Relaxed structures: F-43m NiMnSb(100) on Cmcm CrB(010)

1 cell of NiMnSb(100) on 2 of CrB(010), with [01-1] along [101]; the film is strained by −1.0% and −1.2% in the plane and +1.2% along its normal. The learned potential PET-MAD placed the film on the substrate, for up to three pairs of terminations. DFT then relaxed up to 6 Å on each side of the interface, with the rest of the substrate held and the rest of the film rigid, and the same atoms of each slab alone.

The interface (12 B, 12 Cr, 4 Mn, 4 Ni and 4 Sb atoms), relaxed in r2SCAN+rVV10:
36
Lattice="2.8986 2.9047 0 -2.8986 2.9047 0 0 0 35.84" pbc="T T F"
Cr -0.726 2.903 7.088
Cr 2.173 2.903 7.088
B 0.725 1.45 7.518
B 0.725 4.355 7.518
B -0.725 1.452 8.603
B -0.725 4.357 8.603
Cr -2.173 2.907 9.249
Cr 0.726 2.907 9.249
Cr -0.724 1.453 10.853
Cr -0.724 4.357 10.853
B -2.174 2.905 11.476
B 0.725 2.905 11.476
B -0.725 2.905 12.492
B 2.174 2.905 12.492
Cr 0.724 1.453 13.114
Cr 0.726 4.357 13.114
Cr -0.724 2.909 14.731
Cr 2.174 2.903 14.731
B 0.726 1.455 15.365
B 0.724 4.357 15.365
B -0.724 1.454 16.356
B -0.724 4.359 16.375
Cr -2.173 2.906 17.006
Cr 0.725 2.907 17.004
Ni -0.725 4.361 18.45
Mn -2.175 2.91 19.833
Sb 0.725 2.91 19.84
Ni -0.725 1.459 21.325
Sb -2.174 2.912 22.816
Mn 0.724 2.912 22.791
Ni -0.725 4.364 24.274
Mn -2.174 2.912 25.758
Sb 0.725 2.912 25.758
Ni -0.725 1.46 27.242
Sb -2.174 2.912 28.726
Mn 0.725 2.912 28.726

The strained slab of F-43m NiMnSb(100) alone (4 Mn, 4 Ni and 4 Sb atoms), relaxed in r2SCAN+rVV10:
12
Lattice="2.8986 2.9047 0 -2.8986 2.9047 0 0 0 24" pbc="T T F"
Ni -0.728 4.362 6.932
Sb 0.721 2.909 8.249
Mn -2.177 2.909 8.327
Ni -0.728 1.457 9.77
Mn 0.721 2.909 11.231
Sb -2.178 2.909 11.279
Ni -0.728 4.361 12.742
Mn -2.178 2.909 14.226
Sb 0.721 2.909 14.226
Ni -0.728 1.456 15.71
Sb -2.178 2.909 17.194
Mn 0.721 2.909 17.194

The interface (12 B, 12 Cr, 4 Mn, 4 Ni and 4 Sb atoms), relaxed in r2SCAN+rVV10:
36
Lattice="2.8986 2.9047 0 -2.8986 2.9047 0 0 0 35.84" pbc="T T F"
Cr -0.726 2.903 6.867
Cr 2.173 2.903 6.867
B 0.725 1.45 7.297
B 0.725 4.355 7.297
B -0.725 1.452 8.382
B -0.725 4.357 8.382
Cr -2.173 2.907 9.028
Cr 0.726 2.907 9.028
Cr -0.724 1.453 10.632
Cr -0.724 4.357 10.632
B -2.174 2.905 11.255
B 0.725 2.905 11.255
B -0.725 2.905 12.271
B 2.174 2.905 12.271
Cr 0.727 1.452 12.893
Cr 0.723 4.359 12.893
Cr -0.732 2.911 14.518
Cr 2.182 2.902 14.518
B 0.734 1.459 15.151
B 0.716 4.354 15.151
B -0.724 1.454 16.093
B -0.724 4.359 16.172
Cr -2.174 2.907 16.796
Cr 0.725 2.907 16.782
Mn -0.724 4.361 18.54
Sb -0.724 1.456 18.646
Ni 0.725 2.909 20.026
Sb -0.723 4.362 21.536
Mn -0.724 1.458 21.578
Ni -2.173 2.91 23.025
Sb -0.724 1.458 24.51
Mn -0.724 4.363 24.51
Ni 0.726 2.91 25.994
Mn -0.724 1.458 27.478
Sb -0.724 4.363 27.478
Ni -2.173 2.91 28.962

The strained slab of F-43m NiMnSb(100) alone (4 Mn, 4 Ni and 4 Sb atoms), relaxed in r2SCAN+rVV10:
12
Lattice="2.8986 2.9047 0 -2.8986 2.9047 0 0 0 24" pbc="T T F"
Sb -0.723 1.457 6.752
Mn -0.723 4.362 6.882
Ni 0.726 2.909 8.31
Mn -0.723 1.457 9.727
Sb -0.724 4.361 9.81
Ni -2.173 2.909 11.264
Sb -0.724 1.456 12.742
Mn -0.724 4.361 12.742
Ni 0.726 2.909 14.226
Mn -0.724 1.456 15.71
Sb -0.724 4.361 15.71
Ni -2.173 2.909 17.194

The interface (12 B, 12 Cr, 4 Mn, 4 Ni and 4 Sb atoms), relaxed in r2SCAN+rVV10:
36
Lattice="2.8986 2.9047 0 -2.8986 2.9047 0 0 0 35.84" pbc="T T F"
B -0.722 2.905 6.842
B 2.176 2.904 6.842
Cr 0.727 1.452 7.193
Cr 0.727 4.357 7.193
Cr -0.725 2.903 8.919
Cr 2.174 2.903 8.919
B 0.724 1.451 9.47
B 0.724 4.356 9.47
B -0.725 1.452 10.528
B -0.725 4.357 10.528
Cr -2.174 2.905 11.145
Cr 0.725 2.905 11.145
Cr -0.726 1.452 12.774
Cr -0.725 4.357 12.768
B -2.175 2.905 13.399
B 0.724 2.905 13.399
B -0.726 2.911 14.415
B 2.173 2.897 14.415
Cr 0.715 1.451 15.047
Cr 0.733 4.357 15.047
Cr -0.726 2.929 16.684
Cr 2.172 2.879 16.687
B 0.717 1.462 17.221
B 0.728 4.347 17.221
Ni -0.728 1.45 18.639
Mn 0.72 2.902 19.98
Sb -2.179 2.901 20.083
Ni -0.73 4.354 21.538
Mn -2.179 2.902 23.034
Sb 0.72 2.902 23.017
Ni -0.73 1.449 24.5
Sb -2.179 2.902 25.984
Mn 0.719 2.902 25.984
Ni -0.73 4.354 27.468
Mn -2.179 2.902 28.952
Sb 0.719 2.902 28.952
